Relaxed structures from a DFT study of the etch step *MoF2 + *F → MoF3(g) (the Mo is an adatom, and takes F from the terrace) on Mo(110) with 3.6 F per nm² on its terrace

They can include metastable forms and reference structures, such as a clean host or a free molecule. Learned potentials proposed many of the starting structures, and made any amorphous part.

A slab (F6Mo65), relaxed in r2SCAN+rVV10 with the first 32 atoms held:
71
Lattice="10.8912 0 0 -3.6304 10.2683 0 0 0 22.5" pbc="T T F"
Mo 0.908 1.284 6
Mo 3.63 1.284 6
Mo 6.353 1.284 6
Mo 9.076 1.284 6
Mo 0 3.851 6
Mo 2.723 3.851 6
Mo 5.446 3.851 6
Mo 8.168 3.851 6
Mo -0.908 6.418 6
Mo 1.815 6.418 6
Mo 4.538 6.418 6
Mo 7.261 6.418 6
Mo -1.815 8.985 6
Mo 0.908 8.985 6
Mo 3.63 8.985 6
Mo 6.353 8.985 6
Mo 0 0 8.223
Mo 2.723 0 8.223
Mo 5.446 0 8.223
Mo 8.168 0 8.223
Mo -0.908 2.567 8.223
Mo 1.815 2.567 8.223
Mo 4.538 2.567 8.223
Mo 7.261 2.567 8.223
Mo -1.815 5.134 8.223
Mo 0.908 5.134 8.223
Mo 3.63 5.134 8.223
Mo 6.353 5.134 8.223
Mo -2.723 7.701 8.223
Mo 0 7.701 8.223
Mo 2.723 7.701 8.223
Mo 5.446 7.701 8.223
Mo 2.702 3.83 10.379
Mo 8.162 3.841 10.437
Mo 4.537 6.42 10.415
Mo 3.644 8.986 10.448
Mo 6.396 9.002 10.398
Mo 0.907 1.29 10.472
Mo 3.636 1.285 10.473
Mo 6.354 1.283 10.464
Mo 9.087 1.287 10.462
Mo 5.441 3.839 10.469
Mo -0.008 3.851 10.476
Mo -0.912 6.414 10.5
Mo 1.814 6.412 10.477
Mo 7.267 6.413 10.471
Mo -1.8 8.976 10.461
Mo 0.929 8.98 10.45
Mo 7.314 2.486 12.629
Mo 1.848 2.599 12.608
Mo 4.423 2.581 12.604
Mo 9.86 2.625 12.624
Mo 0.991 5.117 12.638
Mo 3.605 5.118 12.566
Mo 6.377 5.058 12.632
Mo 9.04 5.079 12.641
Mo 5.488 7.711 12.574
Mo 0.031 7.759 12.635
Mo -3.575 10.201 12.603
Mo -0.819 10.173 12.569
Mo 4.584 10.241 12.561
Mo 1.892 10.259 12.624
Mo 8.11 7.739 12.666
Mo 2.73 7.814 12.686
F 0.324 1.703 14.015
F 5.724 1.791 14.085
F 0.389 6.366 14.205
F -2.209 6.459 14.219
Mo 4.557 6.381 14.437
F 6.146 5.229 14.801
F 2.962 7.518 14.836

A slab (F6Mo65), relaxed in r2SCAN+rVV10 with the first 32 atoms held:
71
Lattice="10.8912 0 0 -3.6304 10.2683 0 0 0 22.5" pbc="T T F"
Mo 0.908 1.284 6
Mo 3.63 1.284 6
Mo 6.353 1.284 6
Mo 9.076 1.284 6
Mo 0 3.851 6
Mo 2.723 3.851 6
Mo 5.446 3.851 6
Mo 8.168 3.851 6
Mo -0.908 6.418 6
Mo 1.815 6.418 6
Mo 4.538 6.418 6
Mo 7.261 6.418 6
Mo -1.815 8.985 6
Mo 0.908 8.985 6
Mo 3.63 8.985 6
Mo 6.353 8.985 6
Mo 0 0 8.223
Mo 2.723 0 8.223
Mo 5.446 0 8.223
Mo 8.168 0 8.223
Mo -0.908 2.567 8.223
Mo 1.815 2.567 8.223
Mo 4.538 2.567 8.223
Mo 7.261 2.567 8.223
Mo -1.815 5.134 8.223
Mo 0.908 5.134 8.223
Mo 3.63 5.134 8.223
Mo 6.353 5.134 8.223
Mo -2.723 7.701 8.223
Mo 0 7.701 8.223
Mo 2.723 7.701 8.223
Mo 5.446 7.701 8.223
Mo 0.898 1.292 10.425
Mo 3.597 1.251 10.423
Mo 6.365 1.28 10.44
Mo 2.719 3.813 10.446
Mo 5.448 3.888 10.431
Mo -0.91 6.409 10.441
Mo 1.798 6.419 10.441
Mo 4.542 6.435 10.411
Mo 3.626 8.994 10.443
Mo 9.082 1.3 10.493
Mo 0.01 3.839 10.479
Mo 8.165 3.862 10.478
Mo 7.265 6.432 10.458
Mo -1.824 8.975 10.476
Mo 0.904 8.979 10.461
Mo 6.358 9.008 10.489
Mo 4.607 2.503 12.528
Mo 2.627 0.065 12.567
Mo 8.031 0.068 12.633
Mo 7.194 2.606 12.615
Mo 0.891 5.22 12.552
Mo 3.575 5.224 12.584
Mo 8.962 5.175 12.616
Mo 8.193 7.589 12.588
Mo 0.034 7.681 12.615
Mo 2.767 7.709 12.595
Mo 5.394 7.686 12.594
Mo 1.89 10.193 12.642
Mo 0.074 0.034 12.651
Mo -0.761 2.529 12.661
Mo 6.263 5.114 12.712
Mo 1.84 2.615 12.763
F 6.909 8.511 14.019
F 9.558 0.736 14.092
F 8.816 3.417 14.062
F 0.249 9.463 14.057
Mo 4.123 3.81 14.457
F 5.92 4.69 14.842
F 2.358 2.897 14.878

A slab (F6Mo65), relaxed in r2SCAN+rVV10 with the first 32 atoms held:
71
Lattice="10.8912 0 0 -3.6304 10.2683 0 0 0 22.5" pbc="T T F"
Mo 0.908 1.284 6
Mo 3.63 1.284 6
Mo 6.353 1.284 6
Mo 9.076 1.284 6
Mo 0 3.851 6
Mo 2.723 3.851 6
Mo 5.446 3.851 6
Mo 8.168 3.851 6
Mo -0.908 6.418 6
Mo 1.815 6.418 6
Mo 4.538 6.418 6
Mo 7.261 6.418 6
Mo -1.815 8.985 6
Mo 0.908 8.985 6
Mo 3.63 8.985 6
Mo 6.353 8.985 6
Mo 0 0 8.223
Mo 2.723 0 8.223
Mo 5.446 0 8.223
Mo 8.168 0 8.223
Mo -0.908 2.567 8.223
Mo 1.815 2.567 8.223
Mo 4.538 2.567 8.223
Mo 7.261 2.567 8.223
Mo -1.815 5.134 8.223
Mo 0.908 5.134 8.223
Mo 3.63 5.134 8.223
Mo 6.353 5.134 8.223
Mo -2.723 7.701 8.223
Mo 0 7.701 8.223
Mo 2.723 7.701 8.223
Mo 5.446 7.701 8.223
Mo 3.615 1.291 10.445
Mo -0.017 3.811 10.413
Mo 1.81 6.418 10.434
Mo -1.806 8.981 10.431
Mo 3.635 9.028 10.403
Mo 0.895 1.294 10.488
Mo 6.338 1.294 10.469
Mo 9.084 1.279 10.474
Mo 2.724 3.847 10.466
Mo 5.426 3.863 10.479
Mo 8.159 3.854 10.475
Mo -0.916 6.426 10.467
Mo 4.531 6.428 10.451
Mo 7.256 6.427 10.463
Mo 0.908 8.988 10.46
Mo 6.357 8.987 10.464
Mo 2.699 0.001 12.579
Mo 5.441 0.016 12.575
Mo 8.092 0.039 12.606
Mo 7.275 2.547 12.577
Mo 4.462 2.607 12.63
Mo -1.757 5.055 12.591
Mo 0.897 5.169 12.553
Mo 2.731 7.748 12.594
Mo 5.386 7.695 12.558
Mo 8.104 7.716 12.629
Mo -3.567 10.125 12.595
Mo 1.879 2.513 12.651
Mo -0.933 2.709 12.714
Mo 3.614 5.176 12.693
Mo 6.251 5.217 12.672
Mo -0.065 7.782 12.688
F 9.638 0.754 14.004
F 6.054 3.443 14.07
F 7.916 5.961 14.076
F 0.526 2.685 14.251
Mo 1.786 6.453 14.467
F 3.373 5.314 14.876
F 0.161 7.542 14.855

A slab (F3Mo64), relaxed in r2SCAN+rVV10 with the first 32 atoms held:
67
Lattice="10.8912 0 0 -3.6304 10.2683 0 0 0 22.5" pbc="T T F"
Mo 0.908 1.284 6
Mo 3.63 1.284 6
Mo 6.353 1.284 6
Mo 9.076 1.284 6
Mo 0 3.851 6
Mo 2.723 3.851 6
Mo 5.446 3.851 6
Mo 8.168 3.851 6
Mo -0.908 6.418 6
Mo 1.815 6.418 6
Mo 4.538 6.418 6
Mo 7.261 6.418 6
Mo -1.815 8.985 6
Mo 0.908 8.985 6
Mo 3.63 8.985 6
Mo 6.353 8.985 6
Mo 0 0 8.223
Mo 2.723 0 8.223
Mo 5.446 0 8.223
Mo 8.168 0 8.223
Mo -0.908 2.567 8.223
Mo 1.815 2.567 8.223
Mo 4.538 2.567 8.223
Mo 7.261 2.567 8.223
Mo -1.815 5.134 8.223
Mo 0.908 5.134 8.223
Mo 3.63 5.134 8.223
Mo 6.353 5.134 8.223
Mo -2.723 7.701 8.223
Mo 0 7.701 8.223
Mo 2.723 7.701 8.223
Mo 5.446 7.701 8.223
Mo 9.097 1.282 10.447
Mo 0.009 3.831 10.447
Mo 2.73 3.844 10.449
Mo 1.81 6.411 10.444
Mo 4.528 6.425 10.444
Mo 3.635 8.992 10.444
Mo 0.913 1.279 10.464
Mo 3.627 1.287 10.455
Mo 6.35 1.298 10.463
Mo 5.435 3.856 10.473
Mo 8.151 3.863 10.467
Mo -0.922 6.416 10.462
Mo 7.253 6.425 10.473
Mo -1.82 8.986 10.454
Mo 0.906 8.986 10.452
Mo 6.361 8.98 10.45
Mo 8.129 0.02 12.572
Mo 1.894 2.542 12.614
Mo 7.352 2.493 12.604
Mo 4.47 2.601 12.631
Mo 9.897 2.628 12.618
Mo -1.714 5.073 12.604
Mo 0.877 5.164 12.572
Mo 3.591 5.182 12.576
Mo 6.243 5.211 12.647
Mo 0.009 7.709 12.574
Mo 2.728 7.698 12.588
Mo 5.387 7.722 12.577
Mo 8.114 7.754 12.631
Mo -3.58 10.202 12.613
Mo -0.837 10.218 12.587
Mo 1.811 10.258 12.574
F 0.292 1.719 14.04
F 6.096 3.402 14.05
F 7.9 5.956 14.049

A slab (F3Mo64), relaxed in r2SCAN+rVV10 with the first 32 atoms held:
67
Lattice="10.8912 0 0 -3.6304 10.2683 0 0 0 22.5" pbc="T T F"
Mo 0.908 1.284 6
Mo 3.63 1.284 6
Mo 6.353 1.284 6
Mo 9.076 1.284 6
Mo 0 3.851 6
Mo 2.723 3.851 6
Mo 5.446 3.851 6
Mo 8.168 3.851 6
Mo -0.908 6.418 6
Mo 1.815 6.418 6
Mo 4.538 6.418 6
Mo 7.261 6.418 6
Mo -1.815 8.985 6
Mo 0.908 8.985 6
Mo 3.63 8.985 6
Mo 6.353 8.985 6
Mo 0 0 8.223
Mo 2.723 0 8.223
Mo 5.446 0 8.223
Mo 8.168 0 8.223
Mo -0.908 2.567 8.223
Mo 1.815 2.567 8.223
Mo 4.538 2.567 8.223
Mo 7.261 2.567 8.223
Mo -1.815 5.134 8.223
Mo 0.908 5.134 8.223
Mo 3.63 5.134 8.223
Mo 6.353 5.134 8.223
Mo -2.723 7.701 8.223
Mo 0 7.701 8.223
Mo 2.723 7.701 8.223
Mo 5.446 7.701 8.223
Mo 0.009 3.845 10.429
Mo 5.453 3.848 10.431
Mo 7.26 6.418 10.447
Mo -1.81 8.979 10.432
Mo 3.651 8.97 10.432
Mo 0.92 1.285 10.467
Mo 3.63 1.283 10.464
Mo 6.367 1.281 10.465
Mo 9.076 1.289 10.47
Mo 2.725 3.838 10.467
Mo 8.175 3.841 10.467
Mo -0.897 6.414 10.467
Mo 1.81 6.416 10.469
Mo 4.539 6.415 10.455
Mo 0.915 8.973 10.464
Mo 6.356 8.985 10.455
Mo 3.727 5.105 12.549
Mo -3.571 10.187 12.549
Mo 1.892 10.214 12.548
Mo 4.601 2.515 12.634
Mo -0.842 2.556 12.632
Mo 1.707 2.643 12.627
Mo 7.163 2.605 12.613
Mo 0.94 5.076 12.633
Mo 6.382 5.113 12.591
Mo 9.07 5.137 12.562
Mo -2.694 7.681 12.591
Mo 2.781 7.694 12.642
Mo 5.418 7.72 12.582
Mo -0.069 7.781 12.613
Mo -0.838 10.225 12.634
Mo 4.564 10.216 12.642
F 8.486 1.704 14.037
F 1.222 6.835 14.037
F 2.992 1.735 14.06

A slab (F3Mo64), relaxed in r2SCAN+rVV10 with the first 32 atoms held:
67
Lattice="10.8912 0 0 -3.6304 10.2683 0 0 0 22.5" pbc="T T F"
Mo 0.908 1.284 6
Mo 3.63 1.284 6
Mo 6.353 1.284 6
Mo 9.076 1.284 6
Mo 0 3.851 6
Mo 2.723 3.851 6
Mo 5.446 3.851 6
Mo 8.168 3.851 6
Mo -0.908 6.418 6
Mo 1.815 6.418 6
Mo 4.538 6.418 6
Mo 7.261 6.418 6
Mo -1.815 8.985 6
Mo 0.908 8.985 6
Mo 3.63 8.985 6
Mo 6.353 8.985 6
Mo 0 0 8.223
Mo 2.723 0 8.223
Mo 5.446 0 8.223
Mo 8.168 0 8.223
Mo -0.908 2.567 8.223
Mo 1.815 2.567 8.223
Mo 4.538 2.567 8.223
Mo 7.261 2.567 8.223
Mo -1.815 5.134 8.223
Mo 0.908 5.134 8.223
Mo 3.63 5.134 8.223
Mo 6.353 5.134 8.223
Mo -2.723 7.701 8.223
Mo 0 7.701 8.223
Mo 2.723 7.701 8.223
Mo 5.446 7.701 8.223
Mo 9.096 1.281 10.447
Mo 0.009 3.832 10.448
Mo 1.809 6.412 10.444
Mo 4.529 6.424 10.445
Mo 3.635 8.992 10.444
Mo 6.361 8.98 10.449
Mo 0.912 1.28 10.465
Mo 3.627 1.287 10.455
Mo 6.349 1.299 10.462
Mo 2.729 3.845 10.45
Mo 5.435 3.856 10.474
Mo 8.151 3.864 10.467
Mo -0.923 6.417 10.463
Mo 7.253 6.425 10.473
Mo -1.821 8.986 10.455
Mo 0.907 8.987 10.452
Mo 8.128 0.019 12.573
Mo 1.894 2.541 12.615
Mo 7.352 2.493 12.604
Mo 4.47 2.6 12.632
Mo 9.896 2.628 12.617
Mo -1.718 5.073 12.604
Mo 0.875 5.165 12.573
Mo 3.588 5.183 12.576
Mo 6.242 5.209 12.65
Mo 0.009 7.709 12.574
Mo 2.727 7.697 12.591
Mo 5.384 7.723 12.576
Mo 8.113 7.753 12.63
Mo -3.582 10.202 12.615
Mo -0.836 10.217 12.585
Mo 1.811 10.257 12.575
F 0.292 1.719 14.039
F 6.095 3.4 14.051
F 7.901 5.957 14.05

A slab (F6Mo65), relaxed in r2SCAN+rVV10 with the first 32 atoms held:
71
Lattice="10.8912 0 0 -3.6304 10.2683 0 0 0 22.5" pbc="T T F"
Mo 0.908 1.284 6
Mo 3.63 1.284 6
Mo 6.353 1.284 6
Mo 9.076 1.284 6
Mo 0 3.851 6
Mo 2.723 3.851 6
Mo 5.446 3.851 6
Mo 8.168 3.851 6
Mo -0.908 6.418 6
Mo 1.815 6.418 6
Mo 4.538 6.418 6
Mo 7.261 6.418 6
Mo -1.815 8.985 6
Mo 0.908 8.985 6
Mo 3.63 8.985 6
Mo 6.353 8.985 6
Mo 0 0 8.223
Mo 2.723 0 8.223
Mo 5.446 0 8.223
Mo 8.168 0 8.223
Mo -0.908 2.567 8.223
Mo 1.815 2.567 8.223
Mo 4.538 2.567 8.223
Mo 7.261 2.567 8.223
Mo -1.815 5.134 8.223
Mo 0.908 5.134 8.223
Mo 3.63 5.134 8.223
Mo 6.353 5.134 8.223
Mo -2.723 7.701 8.223
Mo 0 7.701 8.223
Mo 2.723 7.701 8.223
Mo 5.446 7.701 8.223
Mo 3.63 1.272 10.436
Mo -0.008 3.848 10.438
Mo 2.719 3.826 10.43
Mo 5.426 3.86 10.446
Mo -0.902 6.404 10.422
Mo 7.285 6.448 10.43
Mo 0.899 1.269 10.464
Mo 6.329 1.303 10.491
Mo 9.052 1.289 10.459
Mo 8.156 3.852 10.451
Mo 1.821 6.427 10.453
Mo 4.568 6.433 10.451
Mo -1.804 8.984 10.481
Mo 0.905 8.983 10.468
Mo 3.624 8.999 10.48
Mo 6.353 8.985 10.466
Mo 2.731 0.031 12.593
Mo 5.321 0.035 12.643
Mo 10.788 0.046 12.619
Mo 1.783 2.582 12.552
Mo 9.983 2.559 12.572
Mo -1.755 5.148 12.582
Mo 0.851 5.136 12.575
Mo 3.568 5.117 12.636
Mo 6.458 5.152 12.588
Mo -2.599 7.681 12.556
Mo 0.051 7.659 12.632
Mo 2.791 7.655 12.613
Mo 4.628 10.206 12.632
Mo 4.466 2.561 12.678
Mo 7.226 2.66 12.65
Mo 5.323 7.706 12.667
F 6.938 0.813 14.035
F -2.425 9.427 14.044
F 1.528 8.494 14.103
F 5.991 6.401 14.367
Mo 5.037 4.425 14.524
F 4.539 2.515 14.85
F 4.443 5.079 16.2

A slab (F6Mo65), relaxed in r2SCAN+rVV10 with the first 32 atoms held:
71
Lattice="10.8912 0 0 -3.6304 10.2683 0 0 0 22.5" pbc="T T F"
Mo 0.908 1.284 6
Mo 3.63 1.284 6
Mo 6.353 1.284 6
Mo 9.076 1.284 6
Mo 0 3.851 6
Mo 2.723 3.851 6
Mo 5.446 3.851 6
Mo 8.168 3.851 6
Mo -0.908 6.418 6
Mo 1.815 6.418 6
Mo 4.538 6.418 6
Mo 7.261 6.418 6
Mo -1.815 8.985 6
Mo 0.908 8.985 6
Mo 3.63 8.985 6
Mo 6.353 8.985 6
Mo 0 0 8.223
Mo 2.723 0 8.223
Mo 5.446 0 8.223
Mo 8.168 0 8.223
Mo -0.908 2.567 8.223
Mo 1.815 2.567 8.223
Mo 4.538 2.567 8.223
Mo 7.261 2.567 8.223
Mo -1.815 5.134 8.223
Mo 0.908 5.134 8.223
Mo 3.63 5.134 8.223
Mo 6.353 5.134 8.223
Mo -2.723 7.701 8.223
Mo 0 7.701 8.223
Mo 2.723 7.701 8.223
Mo 5.446 7.701 8.223
Mo 3.634 1.263 10.435
Mo 9.059 1.294 10.431
Mo -0.006 3.85 10.426
Mo 2.704 3.828 10.412
Mo 8.161 3.855 10.45
Mo 1.809 6.421 10.435
Mo 7.285 6.414 10.42
Mo 0.904 1.262 10.465
Mo 6.349 1.295 10.502
Mo 5.428 3.85 10.472
Mo -0.9 6.414 10.453
Mo 4.576 6.439 10.452
Mo -1.817 8.982 10.476
Mo 0.911 8.987 10.451
Mo 3.628 9.001 10.497
Mo 6.349 8.994 10.476
Mo 1.781 2.597 12.53
Mo -1.743 5.181 12.544
Mo 5.3 0.059 12.637
Mo 10.794 0.065 12.605
Mo 4.419 2.594 12.641
Mo 9.978 2.561 12.568
Mo 0.884 5.136 12.628
Mo 3.539 5.151 12.602
Mo 5.495 7.623 12.609
Mo 0.11 7.655 12.582
Mo 8.174 7.678 12.594
Mo -0.848 10.226 12.618
Mo 8.231 0.03 12.676
Mo 7.386 2.587 12.689
Mo 6.359 5.16 12.652
Mo 2.673 7.7 12.655
F 4.187 8.559 14.027
F -2.418 9.445 14.038
F 6.82 0.79 14.085
F 6.88 3.907 14.405
Mo 4.821 4.809 14.611
F 4.627 2.801 14.761
F 4.519 6.26 15.752

A slab (F6Mo65), relaxed in r2SCAN+rVV10 with the first 32 atoms held:
71
Lattice="10.8912 0 0 -3.6304 10.2683 0 0 0 22.5" pbc="T T F"
Mo 0.908 1.284 6
Mo 3.63 1.284 6
Mo 6.353 1.284 6
Mo 9.076 1.284 6
Mo 0 3.851 6
Mo 2.723 3.851 6
Mo 5.446 3.851 6
Mo 8.168 3.851 6
Mo -0.908 6.418 6
Mo 1.815 6.418 6
Mo 4.538 6.418 6
Mo 7.261 6.418 6
Mo -1.815 8.985 6
Mo 0.908 8.985 6
Mo 3.63 8.985 6
Mo 6.353 8.985 6
Mo 0 0 8.223
Mo 2.723 0 8.223
Mo 5.446 0 8.223
Mo 8.168 0 8.223
Mo -0.908 2.567 8.223
Mo 1.815 2.567 8.223
Mo 4.538 2.567 8.223
Mo 7.261 2.567 8.223
Mo -1.815 5.134 8.223
Mo 0.908 5.134 8.223
Mo 3.63 5.134 8.223
Mo 6.353 5.134 8.223
Mo -2.723 7.701 8.223
Mo 0 7.701 8.223
Mo 2.723 7.701 8.223
Mo 5.446 7.701 8.223
Mo 0.891 1.288 10.444
Mo 3.622 1.267 10.442
Mo 2.727 3.829 10.423
Mo 5.431 3.851 10.441
Mo 8.152 3.859 10.437
Mo 4.57 6.429 10.448
Mo 7.277 6.447 10.423
Mo 6.34 8.987 10.44
Mo 6.333 1.3 10.498
Mo 9.051 1.291 10.475
Mo -0.01 3.858 10.454
Mo -0.901 6.41 10.466
Mo 1.81 6.422 10.479
Mo -1.813 8.992 10.455
Mo 0.9 8.985 10.461
Mo 3.628 8.992 10.484
Mo -2.732 7.786 12.495
Mo 2.696 0.013 12.553
Mo 10.839 0.024 12.588
Mo 1.764 2.582 12.562
Mo 9.959 2.573 12.575
Mo -1.781 5.119 12.619
Mo 0.93 5.085 12.587
Mo 3.586 5.117 12.637
Mo 6.467 5.175 12.581
Mo 2.792 7.644 12.605
Mo 4.615 10.207 12.624
Mo 1.709 10.26 12.648
Mo 4.453 2.551 12.673
Mo 7.229 2.682 12.664
Mo 5.324 7.709 12.7
Mo -0.05 7.817 12.684
F 6.923 0.847 14.012
F -0.297 6.051 14.051
F 1.552 8.431 14.129
F 5.982 6.36 14.386
Mo 5.082 4.356 14.513
F 4.572 2.445 14.832
F 4.491 4.961 16.208
